Relaxed structures from a DFT study of Sn on Ge's site next to a vacancy of Si in SiGe (F-43m); an ordered alloy

They can include metastable forms, forms that only their symmetry keeps from distorting, and reference structures, such as a clean host or a free molecule. Many lattices were held, and may come from another functional. Learned potentials proposed many of the starting structures, and made any amorphous part.

A supercell with the defect (107 Ge, 107 Si and 1 Sn atoms, charge -2), relaxed in r2SCAN:
215
Lattice="-0.0001 0 -16.6403 16.6402 0 0.0001 0 -16.6402 0" pbc="T T T"
Ge 8.321 -8.32 -16.635
Ge 11.088 -5.554 -16.599
Ge 5.544 -5.548 -16.635
Ge 8.305 -2.782 -16.596
Si 12.412 -15.369 -15.367
Si 15.148 -1.456 -15.359
Si 1.346 -15.282 -15.282
Si 6.93 -15.25 -15.251
Si 4.143 -12.489 -15.261
Si 9.701 -12.482 -15.254
Si 15.223 -12.524 -15.284
Si 1.374 -9.723 -15.262
Si 6.928 -9.709 -15.253
Si 12.478 -9.71 -15.259
Si 4.155 -6.94 -15.254
Si 15.254 -6.933 -15.253
Si 1.382 -4.164 -15.254
Si 12.513 -4.174 -15.255
Si 4.154 -1.388 -15.257
Si 9.706 -6.948 -15.24
Si 6.912 -4.162 -15.236
Si 9.678 -1.357 -15.245
Ge 5.536 -13.87 -13.87
Ge 11.091 -13.924 -13.921
Ge 16.625 -13.883 -13.883
Ge 2.767 -11.099 -13.869
Ge 8.32 -11.093 -13.862
Ge 13.86 -11.118 -13.885
Ge 5.547 -8.319 -13.862
Ge 11.093 -8.33 -13.858
Ge 16.636 -8.329 -13.871
Ge 13.863 -5.558 -13.853
Ge 2.772 -5.547 -13.863
Ge 8.318 -5.549 -13.863
Ge 5.534 -2.774 -13.856
Ge 11.088 -2.78 -13.893
Ge 16.59 -2.771 -13.917
Ge 2.751 -0.006 -13.881
Ge 13.837 -0.033 -13.928
Ge 8.301 0 -13.846
Si 4.144 -15.26 -12.49
Si 9.7 -15.253 -12.481
Si 15.225 -15.282 -12.521
Si 1.374 -12.491 -12.493
Si 6.926 -12.481 -12.482
Si 12.465 -12.511 -12.512
Si 4.156 -9.709 -12.481
Si 9.705 -9.707 -12.471
Si 15.245 -9.723 -12.493
Si 1.383 -6.94 -12.484
Si 6.935 -6.931 -12.471
Si 12.481 -6.943 -12.472
Si 4.156 -4.162 -12.471
Si 9.71 -4.155 -12.486
Si 15.253 -4.164 -12.484
Si 1.359 -1.403 -12.508
Si 6.919 -1.386 -12.468
Si 12.468 -1.397 -12.499
Ge 2.767 -13.869 -11.1
Ge 8.32 -13.862 -11.091
Ge 13.861 -13.882 -11.116
Ge 5.547 -11.091 -11.09
Ge 11.095 -11.099 -11.099
Ge 16.638 -11.099 -11.1
Ge 2.776 -8.319 -11.091
Ge 8.325 -8.312 -11.08
Ge 13.867 -8.331 -11.096
Ge 0.004 -5.547 -11.095
Ge 5.554 -5.541 -11.081
Ge 11.094 -5.543 -11.092
Ge 2.768 -2.769 -11.1
Ge 8.323 -2.773 -11.091
Ge 13.863 -2.773 -11.101
Ge 5.535 0.002 -11.091
Ge 11.094 -0.004 -11.099
Ge 16.626 -0.006 -11.116
Si 1.377 -15.26 -9.723
Si 6.929 -15.253 -9.708
Si 12.479 -15.256 -9.711
Si 4.157 -12.481 -9.71
Si 9.705 -12.469 -9.707
Si 15.246 -12.489 -9.723
Si 1.385 -9.709 -9.711
Si 6.935 -9.701 -9.701
Si 12.48 -9.7 -9.702
Si 4.165 -6.931 -9.702
Si 9.713 -6.918 -9.688
Si 15.254 -6.94 -9.712
Si 1.396 -4.162 -9.711
Si 6.946 -4.153 -9.688
Si 12.48 -4.156 -9.705
Si 4.165 -1.39 -9.701
Si 9.71 -1.385 -9.704
Si 15.25 -1.388 -9.712
Ge 8.321 -16.636 -8.319
Ge 5.549 -13.862 -8.318
Ge 11.093 -13.857 -8.33
Ge 16.637 -13.87 -8.33
Ge 2.777 -11.091 -8.32
Ge 8.327 -11.079 -8.31
Ge 13.868 -11.093 -8.331
Ge 0.005 -8.32 -8.32
Ge 5.556 -8.312 -8.311
Ge 11.106 -8.292 -8.292
Ge 2.786 -5.541 -8.313
Ge 8.344 -5.522 -8.285
Ge 13.872 -5.548 -8.323
Ge 0.011 -2.774 -8.333
Ge 5.572 -2.76 -8.295
Ge 11.103 -2.765 -8.31
Ge 2.776 0.002 -8.331
Ge 13.865 -0.002 -8.317
Si 15.271 -4.163 -6.955
Si 4.159 -15.253 -6.938
Si 15.256 -15.25 -6.937
Si 9.708 -15.239 -6.949
Si 1.385 -12.481 -6.941
Si 6.937 -12.471 -6.93
Si 12.481 -12.469 -6.945
Si 4.166 -9.701 -6.932
Si 9.714 -9.686 -6.917
Si 15.254 -9.709 -6.939
Si 1.396 -6.931 -6.932
Si 6.947 -6.919 -6.92
Si 12.486 -6.884 -6.886
Si 4.179 -4.153 -6.92
Si 9.735 -4.13 -6.884
Si 1.399 -1.386 -6.948
Si 6.977 -1.383 -6.89
Si 12.486 -1.38 -6.915
Ge 11.086 -16.604 -5.556
Ge 13.865 -13.851 -5.561
Ge 13.912 -2.782 -5.563
Ge 0.021 0 -5.566
Ge 5.548 -16.636 -5.546
Ge 2.776 -13.862 -5.547
Ge 8.319 -13.863 -5.548
Ge 0.005 -11.093 -5.547
Ge 5.557 -11.079 -5.54
Ge 11.095 -11.093 -5.542
Ge 2.787 -8.312 -5.542
Ge 8.346 -8.281 -5.521
Ge 13.872 -8.321 -5.546
Ge 0.004 -5.549 -5.549
Ge 5.583 -5.522 -5.523
Ge 2.776 -2.773 -5.544
Ge 8.411 -2.719 -5.456
Ge 11.148 -5.447 -5.448
Si 1.386 -15.253 -4.167
Si 12.51 -15.253 -4.182
Si 6.918 -15.24 -4.159
Si 4.16 -12.469 -4.162
Si 9.712 -12.488 -4.155
Si 15.253 -12.482 -4.166
Si 1.396 -9.707 -4.162
Si 6.95 -9.686 -4.153
Si 12.481 -9.703 -4.157
Si 4.179 -6.918 -4.154
Si 15.267 -6.948 -4.161
Si 1.381 -4.155 -4.157
Si 4.163 -1.385 -4.157
Si 15.262 -1.357 -4.189
Si 9.738 -6.88 -4.129
Si 6.983 -4.13 -4.132
Si 12.554 -4.024 -4.031
Si 9.83 -1.328 -4.037
Ge 8.311 -16.604 -2.781
Ge 5.537 -13.857 -2.774
Ge 11.089 -13.898 -2.778
Ge 16.586 -13.924 -2.775
Ge 2.768 -11.099 -2.772
Ge 8.324 -11.093 -2.772
Ge 13.863 -11.1 -2.773
Ge 0.01 -8.33 -2.774
Ge 5.575 -8.292 -2.761
Ge 11.104 -8.309 -2.763
Ge 13.908 -5.554 -2.779
Ge 2.775 -5.543 -2.773
Ge 5.557 -2.764 -2.764
Ge 16.614 -2.78 -2.779
Ge 13.696 -0.18 -2.811
Ge 2.768 -0.004 -2.773
Ge 8.419 -5.447 -2.718
Sn 11.669 -2.189 -2.199
Si 15.14 -15.37 -1.455
Si 4.156 -15.256 -1.388
Si 9.685 -15.253 -1.356
Si 1.355 -12.511 -1.402
Si 6.921 -12.469 -1.386
Si 12.468 -12.499 -1.399
Si 4.165 -9.7 -1.387
Si 9.71 -9.703 -1.386
Si 15.249 -9.71 -1.389
Si 1.395 -6.943 -1.386
Si 6.981 -6.884 -1.381
Si 12.485 -6.91 -1.382
Si 4.162 -4.156 -1.386
Si 15.252 -4.174 -1.354
Si 1.368 -1.397 -1.399
Si 6.952 -1.38 -1.381
Si 9.836 -4.023 -1.313
Ge 13.696 -2.778 -0.171
Ge 11.057 -0.18 -0.171
Ge 2.751 -13.882 -0.006
Ge 8.305 -13.851 -0.002
Ge 13.832 -13.933 -0.034
Ge 5.536 -11.093 0.001
Ge 11.094 -11.1 -0.004
Ge 16.623 -11.118 -0.007
Ge 2.771 -8.331 0
Ge 13.864 -8.316 -0.002
Ge 0.014 -5.558 -0.004
Ge 2.766 -2.773 -0.004
Ge 5.55 -0.002 -0.002
Ge 16.579 -0.033 -0.029
